Relaxed surfaces of HfNi2Si (Pnma)

Miller indices refer to the conventional cell with roughly a = 6.7 Å, b = 6.3 Å, c = 5.0 Å. A slab's termination, or an adsorbate's site, needn't be the most stable one. Unless it was free, the lattice is the bulk crystal's, which may come from another functional.

A (101) slab (8 Hf, 16 Ni and 8 Si atoms), relaxed in RPBE:
32
Lattice="6.3919 0 0 0 8.5871 0 0 0 22.3414" pbc="T T F"
Hf 4.794 6.83 7.778
Si 1.598 5.652 8.035
Ni 3.587 0.645 8.121
Ni 6.001 0.645 8.121
Hf 1.598 2.887 8.06
Si 4.794 2.59 8.658
Ni 3.533 4.558 8.867
Ni 6.055 4.558 8.867
Si 1.598 0.337 9.099
Ni 0.327 7.044 9.532
Ni 2.869 7.044 9.532
Ni 0.325 2.189 10.185
Ni 2.871 2.189 10.185
Si 4.794 5.972 10.311
Hf 4.794 0.237 10.446
Hf 1.598 5.026 10.83
Hf 4.794 3.561 11.511
Hf 1.598 8.35 11.896
Si 1.598 2.616 12.031
Ni 3.521 6.398 12.156
Ni 6.067 6.398 12.156
Ni 3.523 1.543 12.81
Ni 6.065 1.543 12.81
Si 4.794 8.251 13.243
Ni 0.337 4.029 13.474
Ni 2.859 4.029 13.474
Si 1.598 5.997 13.684
Ni 0.391 7.942 14.22
Ni 2.805 7.942 14.22
Si 4.794 2.935 14.307
Hf 4.794 5.7 14.281
Hf 1.598 1.757 14.563

A (101) slab with H added as an adsorbate (1 H, 8 Hf, 16 Ni and 8 Si atoms), relaxed in RPBE with the first 16 atoms held:
33
Lattice="6.3919 0 0 0 8.5871 0 0 0 22.3414" pbc="T T F"
Hf 4.794 6.83 6.528
Hf 1.598 2.887 6.81
Si 1.598 5.652 6.785
Ni 3.587 0.645 6.871
Ni 6.001 0.645 6.871
Si 4.794 2.59 7.408
Ni 3.533 4.558 7.617
Ni 6.055 4.558 7.617
Si 1.598 0.337 7.849
Ni 0.327 7.044 8.282
Ni 2.869 7.044 8.282
Ni 0.325 2.189 8.935
Ni 2.871 2.189 8.935
Si 4.794 5.972 9.061
Hf 4.794 0.237 9.196
Hf 1.598 5.026 9.58
Hf 4.794 3.555 10.261
Hf 1.598 8.362 10.614
Si 1.598 2.614 10.771
Ni 3.518 6.419 10.928
Ni 6.07 6.419 10.928
Ni 3.519 1.529 11.553
Ni 6.069 1.529 11.553
Si 4.794 8.255 12.033
Ni 0.333 4.024 12.21
Ni 2.863 4.024 12.21
Si 1.598 5.971 12.387
Hf 4.794 5.68 13.045
Ni 0.389 7.906 13.006
Ni 2.807 7.906 13.006
Si 4.794 2.907 13.07
Hf 1.597 1.835 13.307
H 1.597 8.414 14.093

A (101) slab with H added as an adsorbate (1 H, 8 Hf, 16 Ni and 8 Si atoms), relaxed in RPBE with the first 16 atoms held:
33
Lattice="6.3919 0 0 0 8.5871 0 0 0 22.3414" pbc="T T F"
Hf 4.794 6.83 6.528
Hf 1.598 2.887 6.81
Si 1.598 5.652 6.785
Ni 3.587 0.645 6.871
Ni 6.001 0.645 6.871
Si 4.794 2.59 7.408
Ni 3.533 4.558 7.617
Ni 6.055 4.558 7.617
Si 1.598 0.337 7.849
Ni 0.327 7.044 8.282
Ni 2.869 7.044 8.282
Ni 0.325 2.189 8.935
Ni 2.871 2.189 8.935
Si 4.794 5.972 9.061
Hf 4.794 0.237 9.196
Hf 1.598 5.026 9.58
Hf 4.8 3.562 10.26
Hf 1.606 8.347 10.651
Si 1.588 2.609 10.784
Ni 3.509 6.422 10.907
Ni 6.046 6.374 10.928
Ni 3.52 1.53 11.569
Ni 6.059 1.538 11.575
Si 4.785 8.247 11.952
Ni 0.337 4.01 12.248
Ni 2.847 4.032 12.21
Si 1.57 5.994 12.404
Ni 0.412 7.953 12.908
Si 4.769 2.962 13.037
Hf 4.708 5.732 13.089
Ni 2.888 7.855 13.122
Hf 1.635 1.718 13.309
H 3.665 7.042 14.313

A (101) slab with H added as an adsorbate (1 H, 8 Hf, 16 Ni and 8 Si atoms), relaxed in RPBE with the first 16 atoms held:
33
Lattice="6.3919 0 0 0 8.5871 0 0 0 22.3414" pbc="T T F"
Hf 4.794 6.83 6.528
Hf 1.598 2.887 6.81
Si 1.598 5.652 6.785
Ni 3.587 0.645 6.871
Ni 6.001 0.645 6.871
Si 4.794 2.59 7.408
Ni 3.533 4.558 7.617
Ni 6.055 4.558 7.617
Si 1.598 0.337 7.849
Ni 0.327 7.044 8.282
Ni 2.869 7.044 8.282
Ni 0.325 2.189 8.935
Ni 2.871 2.189 8.935
Si 4.794 5.972 9.061
Hf 4.794 0.237 9.196
Hf 1.598 5.026 9.58
Hf 4.794 3.561 10.294
Hf 1.598 8.35 10.64
Si 1.598 2.632 10.781
Ni 3.52 6.383 10.904
Ni 6.068 6.383 10.904
Ni 3.521 1.545 11.553
Ni 6.067 1.545 11.552
Si 4.793 8.266 12
Ni 0.315 4.012 12.266
Ni 2.882 4.012 12.267
Si 1.598 5.976 12.427
Hf 4.795 5.728 13.012
Ni 0.393 7.928 12.957
Ni 2.801 7.929 12.958
Si 4.795 2.869 13.116
Hf 1.596 1.749 13.306
H 4.793 2.266 14.518

A (101) slab with S added as an adsorbate (8 Hf, 16 Ni, 1 S and 8 Si atoms), relaxed in RPBE with the first 16 atoms held:
33
Lattice="6.3919 0 0 0 8.5871 0 0 0 22.3414" pbc="T T F"
Hf 4.794 6.83 6.528
Hf 1.598 2.887 6.81
Si 1.598 5.652 6.785
Ni 3.587 0.645 6.871
Ni 6.001 0.645 6.871
Si 4.794 2.59 7.408
Ni 3.533 4.558 7.617
Ni 6.055 4.558 7.617
Si 1.598 0.337 7.849
Ni 0.327 7.044 8.282
Ni 2.869 7.044 8.282
Ni 0.325 2.189 8.935
Ni 2.871 2.189 8.935
Si 4.794 5.972 9.061
Hf 4.794 0.237 9.196
Hf 1.598 5.026 9.58
Hf 4.793 3.559 10.249
Hf 1.599 8.354 10.634
Si 1.599 2.597 10.785
Ni 3.519 6.429 10.928
Ni 6.069 6.429 10.926
Ni 3.521 1.533 11.569
Ni 6.065 1.531 11.562
Si 4.793 8.248 11.99
Ni 0.325 4.038 12.18
Ni 2.872 4.039 12.183
Si 1.598 5.955 12.347
Si 4.797 2.935 13.034
Ni 0.353 7.827 13.047
Ni 2.842 7.827 13.048
Hf 4.796 5.683 13.054
Hf 1.593 1.858 13.379
S 1.597 8.474 14.815

A (101) slab with S added as an adsorbate (8 Hf, 16 Ni, 1 S and 8 Si atoms), relaxed in RPBE with the first 16 atoms held:
33
Lattice="6.3919 0 0 0 8.5871 0 0 0 22.3414" pbc="T T F"
Hf 4.794 6.83 6.528
Hf 1.598 2.887 6.81
Si 1.598 5.652 6.785
Ni 3.587 0.645 6.871
Ni 6.001 0.645 6.871
Si 4.794 2.59 7.408
Ni 3.533 4.558 7.617
Ni 6.055 4.558 7.617
Si 1.598 0.337 7.849
Ni 0.327 7.044 8.282
Ni 2.869 7.044 8.282
Ni 0.325 2.189 8.935
Ni 2.871 2.189 8.935
Si 4.794 5.972 9.061
Hf 4.794 0.237 9.196
Hf 1.598 5.026 9.58
Hf 4.794 3.561 10.242
Hf 1.596 8.326 10.681
Si 1.598 2.596 10.784
Ni 3.524 6.398 10.923
Ni 6.063 6.398 10.924
Ni 3.524 1.532 11.54
Ni 6.063 1.532 11.54
Si 4.794 8.238 11.916
Ni 0.349 4.015 12.227
Ni 2.846 4.015 12.226
Si 1.598 6.021 12.425
Si 4.793 2.923 13.007
Hf 4.793 5.665 13.105
Ni 0.328 7.94 13.093
Ni 2.867 7.94 13.092
Hf 1.597 1.689 13.321
S 4.792 7.696 14.503
